Relaxed structures from a DFT study of OSiO adsorbed on Si-terminated TaSi2(10-12)

They can include metastable forms and reference structures, such as a clean host or a free molecule. Learned potentials proposed many of the starting structures, and made any amorphous part.

A slab (O2Si61Ta27), relaxed in rev-vdW-DF2 with the first 45 atoms held:
90
Lattice="14.3049 0 0 -4.6427 10.6756 0 0 0 22.5" pbc="T T F"
Si 10.787 1.638 6
Si 6.519 2.264 6.038
Si -0.298 5.197 6
Si 9.74 5.822 6.038
Si 2.923 8.755 6
Si -1.344 9.381 6.038
Si 13.721 0.529 6.488
Si 2.636 4.087 6.488
Si 5.857 7.646 6.488
Ta 8.317 0.564 6.88
Si 4.068 1.101 6.86
Ta 11.538 4.123 6.88
Si 7.289 4.66 6.86
Ta 0.454 7.681 6.88
Si 10.509 8.218 6.86
Ta 0.257 3.004 7.31
Ta 3.478 6.563 7.31
Ta 6.698 10.121 7.31
Ta 1.67 0.107 7.74
Ta 4.891 3.665 7.74
Ta 8.112 7.224 7.74
Si 9.069 3.049 7.759
Si -2.015 6.607 7.759
Si 1.205 10.166 7.759
Si 12.182 1.921 8.132
Si 1.098 5.48 8.132
Si 4.319 9.038 8.132
Si 6.761 2.045 8.581
Si 2.493 2.671 8.62
Si 9.981 5.604 8.581
Si 5.714 6.229 8.62
Si -1.103 9.162 8.581
Si 8.935 9.788 8.62
Si 9.695 0.936 9.069
Si -1.389 4.494 9.069
Si 1.831 8.053 9.069
Si 0.042 1.508 9.442
Si 3.263 5.067 9.442
Si 6.483 8.625 9.442
Ta 4.291 0.971 9.461
Ta 7.512 4.53 9.461
Ta 10.733 8.088 9.461
Ta 10.536 3.411 9.891
Ta -0.548 6.97 9.891
Ta 2.672 10.528 9.891
Ta 11.943 0.516 10.294
Si 5.047 3.453 10.322
Ta 0.871 4.074 10.331
Si 8.271 7.002 10.31
Ta 4.092 7.641 10.318
Si -2.816 10.561 10.309
Si 8.182 2.323 10.69
Si 11.399 5.885 10.698
Si 0.315 9.436 10.688
Si 12.762 3.091 11.17
Si 5.943 6.01 11.234
Si 4.914 10.201 11.16
Si 1.672 6.625 11.259
Si 9.124 9.558 11.256
Si 2.687 2.489 11.384
Si 5.664 1.329 11.68
Si 8.869 4.928 11.712
Si -2.219 8.472 11.727
Ta 0.254 1.379 12
Ta 3.541 4.993 11.954
Ta 6.703 8.517 12.035
Si 10.386 1.938 12.189
Si -0.709 5.524 12.243
Si 2.504 9.115 12.166
Ta 3.322 0.21 12.371
Ta 6.567 3.775 12.387
Ta 9.764 7.341 12.392
Ta 7.899 0.944 12.846
Ta 11.124 4.482 12.837
Ta 0.07 8.076 12.841
Si 12.187 0.279 12.929
Si 0.798 3.772 13.007
Si 4.294 7.508 12.955
Si 7.35 6.216 13.246
Si -3.713 9.789 13.231
Si 4.27 2.752 13.366
Si 12.735 2.618 13.584
Si 8.875 3.336 13.624
Si 4.972 9.887 13.576
Si 0.968 10.492 13.647
Si -2.205 6.892 13.654
Si 2.113 6.858 13.914
Si 2.653 4.378 14.298
O 3.493 3.076 14.895
O 2.304 5.729 15.197

A slab (O2Si61Ta27), relaxed in rev-vdW-DF2 with the first 45 atoms held:
90
Lattice="14.3049 0 0 -4.6427 10.6756 0 0 0 22.5" pbc="T T F"
Si 10.787 1.638 6
Si 6.519 2.264 6.038
Si -0.298 5.197 6
Si 9.74 5.822 6.038
Si 2.923 8.755 6
Si -1.344 9.381 6.038
Si 13.721 0.529 6.488
Si 2.636 4.087 6.488
Si 5.857 7.646 6.488
Ta 8.317 0.564 6.88
Si 4.068 1.101 6.86
Ta 11.538 4.123 6.88
Si 7.289 4.66 6.86
Ta 0.454 7.681 6.88
Si 10.509 8.218 6.86
Ta 0.257 3.004 7.31
Ta 3.478 6.563 7.31
Ta 6.698 10.121 7.31
Ta 1.67 0.107 7.74
Ta 4.891 3.665 7.74
Ta 8.112 7.224 7.74
Si 9.069 3.049 7.759
Si -2.015 6.607 7.759
Si 1.205 10.166 7.759
Si 12.182 1.921 8.132
Si 1.098 5.48 8.132
Si 4.319 9.038 8.132
Si 6.761 2.045 8.581
Si 2.493 2.671 8.62
Si 9.981 5.604 8.581
Si 5.714 6.229 8.62
Si -1.103 9.162 8.581
Si 8.935 9.788 8.62
Si 9.695 0.936 9.069
Si -1.389 4.494 9.069
Si 1.831 8.053 9.069
Si 0.042 1.508 9.442
Si 3.263 5.067 9.442
Si 6.483 8.625 9.442
Ta 4.291 0.971 9.461
Ta 7.512 4.53 9.461
Ta 10.733 8.088 9.461
Ta 10.536 3.411 9.891
Ta -0.548 6.97 9.891
Ta 2.672 10.528 9.891
Ta 11.95 0.508 10.301
Si 5.046 3.441 10.316
Ta 0.865 4.065 10.293
Si 8.265 7.008 10.33
Ta 4.065 7.633 10.289
Si -2.817 10.552 10.31
Si 8.183 2.319 10.71
Si 11.395 5.886 10.691
Si 0.306 9.442 10.702
Si 12.787 3.053 11.141
Si 5.902 6.014 11.191
Si 1.688 6.633 11.167
Si 4.909 10.188 11.177
Si 2.708 2.457 11.264
Si 9.133 9.561 11.279
Si 5.651 1.366 11.723
Si 8.878 4.912 11.657
Si -2.23 8.457 11.718
Ta 0.297 1.392 12.019
Ta 3.509 4.965 12.021
Ta 6.704 8.496 12.015
Si 10.388 1.914 12.21
Si -0.695 5.465 12.19
Si 2.53 9.027 12.211
Ta 3.319 0.224 12.387
Ta 6.528 3.831 12.415
Ta 9.747 7.331 12.469
Ta 7.911 0.877 12.841
Ta 11.152 4.437 12.816
Ta 0.04 8.011 12.844
Si 12.198 0.22 12.949
Si 1.116 3.832 12.928
Si 4.342 7.35 12.935
Si 4.171 2.664 13.244
Si -3.672 9.795 13.247
Si 7.342 6.275 13.32
Si 12.833 2.632 13.539
Si 8.772 3.266 13.582
Si 1.701 6.214 13.573
Si 4.862 9.698 13.581
Si 0.995 10.422 13.622
Si -2.201 6.848 13.667
O 8.781 6.647 14.356
O 9.842 4.192 14.614
Si 10.043 5.837 15.209

A slab (O2Si61Ta27), relaxed in rev-vdW-DF2 with the first 45 atoms held:
90
Lattice="14.3049 0 0 -4.6427 10.6756 0 0 0 22.5" pbc="T T F"
Si 10.787 1.638 6
Si 6.519 2.264 6.038
Si -0.298 5.197 6
Si 9.74 5.822 6.038
Si 2.923 8.755 6
Si -1.344 9.381 6.038
Si 13.721 0.529 6.488
Si 2.636 4.087 6.488
Si 5.857 7.646 6.488
Ta 8.317 0.564 6.88
Si 4.068 1.101 6.86
Ta 11.538 4.123 6.88
Si 7.289 4.66 6.86
Ta 0.454 7.681 6.88
Si 10.509 8.218 6.86
Ta 0.257 3.004 7.31
Ta 3.478 6.563 7.31
Ta 6.698 10.121 7.31
Ta 1.67 0.107 7.74
Ta 4.891 3.665 7.74
Ta 8.112 7.224 7.74
Si 9.069 3.049 7.759
Si -2.015 6.607 7.759
Si 1.205 10.166 7.759
Si 12.182 1.921 8.132
Si 1.098 5.48 8.132
Si 4.319 9.038 8.132
Si 6.761 2.045 8.581
Si 2.493 2.671 8.62
Si 9.981 5.604 8.581
Si 5.714 6.229 8.62
Si -1.103 9.162 8.581
Si 8.935 9.788 8.62
Si 9.695 0.936 9.069
Si -1.389 4.494 9.069
Si 1.831 8.053 9.069
Si 0.042 1.508 9.442
Si 3.263 5.067 9.442
Si 6.483 8.625 9.442
Ta 4.291 0.971 9.461
Ta 7.512 4.53 9.461
Ta 10.733 8.088 9.461
Ta 10.536 3.411 9.891
Ta -0.548 6.97 9.891
Ta 2.672 10.528 9.891
Ta 11.944 0.503 10.307
Ta 0.85 4.061 10.328
Si 8.263 7.004 10.314
Si -2.826 10.558 10.305
Si 5.061 3.458 10.352
Ta 4.084 7.652 10.373
Si 8.197 2.305 10.681
Si 11.408 5.881 10.699
Si 0.293 9.458 10.698
Si 2.761 2.454 11.123
Si 12.779 3.068 11.175
Si 1.694 6.666 11.213
Si 9.154 9.586 11.247
Si 4.906 10.186 11.184
Si 5.9 6.038 11.275
Si 5.631 1.385 11.744
Si 8.917 4.9 11.702
Si -2.229 8.483 11.717
Ta 3.466 4.94 11.942
Ta 0.312 1.416 12.037
Ta 6.771 8.53 12.002
Si 2.416 9.072 12.113
Si 10.422 1.892 12.229
Si -0.732 5.499 12.153
Ta 3.278 0.24 12.399
Ta 6.638 3.809 12.382
Ta 9.766 7.352 12.382
Ta 7.91 0.873 12.819
Ta 0.024 8.034 12.831
Ta 11.148 4.467 12.853
Si 12.223 0.255 12.967
Si 1.193 3.815 12.998
Si 7.458 6.252 13.183
Si -3.736 9.756 13.251
Si 4.574 9.24 13.471
Si 3.29 2.566 13.58
Si 12.792 2.646 13.574
Si 8.918 3.257 13.622
Si 1.545 6.13 13.623
Si -2.225 6.863 13.623
Si 0.96 10.436 13.628
Si 4.011 6.903 13.652
Si 4.945 4.561 14.175
O 4.087 3.304 14.905
O 4.763 6.062 14.931

A slab (O2Si61Ta27), relaxed in rev-vdW-DF2 with the first 45 atoms held:
90
Lattice="14.3049 0 0 -4.6427 10.6756 0 0 0 22.5" pbc="T T F"
Si 10.787 1.638 6
Si 6.519 2.264 6.038
Si -0.298 5.197 6
Si 9.74 5.822 6.038
Si 2.923 8.755 6
Si -1.344 9.381 6.038
Si 13.721 0.529 6.488
Si 2.636 4.087 6.488
Si 5.857 7.646 6.488
Ta 8.317 0.564 6.88
Si 4.068 1.101 6.86
Ta 11.538 4.123 6.88
Si 7.289 4.66 6.86
Ta 0.454 7.681 6.88
Si 10.509 8.218 6.86
Ta 0.257 3.004 7.31
Ta 3.478 6.563 7.31
Ta 6.698 10.121 7.31
Ta 1.67 0.107 7.74
Ta 4.891 3.665 7.74
Ta 8.112 7.224 7.74
Si 9.069 3.049 7.759
Si -2.015 6.607 7.759
Si 1.205 10.166 7.759
Si 12.182 1.921 8.132
Si 1.098 5.48 8.132
Si 4.319 9.038 8.132
Si 6.761 2.045 8.581
Si 2.493 2.671 8.62
Si 9.981 5.604 8.581
Si 5.714 6.229 8.62
Si -1.103 9.162 8.581
Si 8.935 9.788 8.62
Si 9.695 0.936 9.069
Si -1.389 4.494 9.069
Si 1.831 8.053 9.069
Si 0.042 1.508 9.442
Si 3.263 5.067 9.442
Si 6.483 8.625 9.442
Ta 4.291 0.971 9.461
Ta 7.512 4.53 9.461
Ta 10.733 8.088 9.461
Ta 10.536 3.411 9.891
Ta -0.548 6.97 9.891
Ta 2.672 10.528 9.891
Ta 11.949 0.502 10.314
Si 5.037 3.45 10.303
Ta 0.861 4.071 10.286
Si 8.282 6.994 10.349
Ta 4.088 7.633 10.325
Si -2.792 10.567 10.311
Si 8.199 2.319 10.685
Si 11.408 5.875 10.687
Si 0.32 9.435 10.69
Si 2.712 2.465 11.245
Si 12.76 3.09 11.178
Si 5.992 6.027 11.177
Si 1.695 6.636 11.164
Si 9.191 9.594 11.195
Si 4.924 10.188 11.176
Si 5.655 1.353 11.714
Si 8.869 4.92 11.698
Si -2.229 8.461 11.74
Ta 0.283 1.451 12.007
Ta 3.512 4.958 12.027
Ta 6.766 8.514 12.051
Si 10.397 1.912 12.232
Si -0.669 5.47 12.173
Si 2.503 9.076 12.162
Ta 3.352 0.23 12.383
Ta 6.536 3.739 12.359
Ta 9.742 7.388 12.479
Ta 7.925 0.899 12.821
Ta 11.125 4.49 12.845
Ta 0.054 8.038 12.843
Si 1.147 3.876 12.926
Si 12.266 0.299 12.961
Si 4.302 7.399 13.002
Si -3.594 9.983 13.173
Si 4.132 2.635 13.25
Si 12.803 2.697 13.598
Si 8.868 3.301 13.614
Si 6.014 5.871 13.595
Si 1.785 6.305 13.581
Si -2.137 6.791 13.611
O 7.948 7.641 13.63
Si 4.867 9.735 13.608
Si 1.023 10.431 13.628
O 9.97 8.892 14.262
Si 8.249 8.996 14.706

A slab (O2Si61Ta27), relaxed in rev-vdW-DF2 with the first 45 atoms held:
90
Lattice="14.3049 0 0 -4.6427 10.6756 0 0 0 22.5" pbc="T T F"
Si 10.787 1.638 6
Si 6.519 2.264 6.038
Si -0.298 5.197 6
Si 9.74 5.822 6.038
Si 2.923 8.755 6
Si -1.344 9.381 6.038
Si 13.721 0.529 6.488
Si 2.636 4.087 6.488
Si 5.857 7.646 6.488
Ta 8.317 0.564 6.88
Si 4.068 1.101 6.86
Ta 11.538 4.123 6.88
Si 7.289 4.66 6.86
Ta 0.454 7.681 6.88
Si 10.509 8.218 6.86
Ta 0.257 3.004 7.31
Ta 3.478 6.563 7.31
Ta 6.698 10.121 7.31
Ta 1.67 0.107 7.74
Ta 4.891 3.665 7.74
Ta 8.112 7.224 7.74
Si 9.069 3.049 7.759
Si -2.015 6.607 7.759
Si 1.205 10.166 7.759
Si 12.182 1.921 8.132
Si 1.098 5.48 8.132
Si 4.319 9.038 8.132
Si 6.761 2.045 8.581
Si 2.493 2.671 8.62
Si 9.981 5.604 8.581
Si 5.714 6.229 8.62
Si -1.103 9.162 8.581
Si 8.935 9.788 8.62
Si 9.695 0.936 9.069
Si -1.389 4.494 9.069
Si 1.831 8.053 9.069
Si 0.042 1.508 9.442
Si 3.263 5.067 9.442
Si 6.483 8.625 9.442
Ta 4.291 0.971 9.461
Ta 7.512 4.53 9.461
Ta 10.733 8.088 9.461
Ta 10.536 3.411 9.891
Ta -0.548 6.97 9.891
Ta 2.672 10.528 9.891
Ta 11.954 0.489 10.335
Si 5.049 3.446 10.303
Ta 0.86 4.072 10.297
Si 8.241 7.009 10.312
Ta 4.081 7.634 10.316
Si -2.802 10.571 10.317
Si 8.174 2.324 10.687
Si 11.413 5.874 10.688
Si 0.31 9.438 10.691
Si 2.726 2.471 11.23
Si 12.751 3.089 11.183
Si 5.933 6.004 11.184
Si 1.697 6.649 11.179
Si 9.203 9.576 11.246
Si 4.914 10.226 11.225
Si 5.659 1.373 11.706
Si 8.857 4.907 11.721
Si -2.24 8.476 11.762
Ta 0.309 1.476 11.979
Ta 3.505 4.972 12.033
Ta 6.723 8.522 12.017
Si 10.349 1.924 12.23
Si -0.687 5.511 12.188
Si 2.516 9.04 12.161
Ta 3.366 0.246 12.372
Ta 6.54 3.784 12.375
Ta 9.731 7.298 12.385
Ta 7.899 0.92 12.836
Ta 11.13 4.487 12.849
Ta 0.036 8.04 12.849
Si 12.331 0.595 12.949
Si 1.118 3.882 12.932
Si 4.45 7.27 12.993
Si 4.14 2.668 13.237
Si 7.245 6.206 13.245
Si -3.519 10.078 13.318
Si -1.277 2.935 13.618
Si 8.864 3.321 13.641
Si 1.683 6.243 13.584
Si -2.223 6.848 13.63
Si 4.571 9.546 13.603
Si 1.006 10.426 13.605
O 7.505 9.765 13.857
Si 8.882 8.782 14.245
O 10.014 9.862 14.832
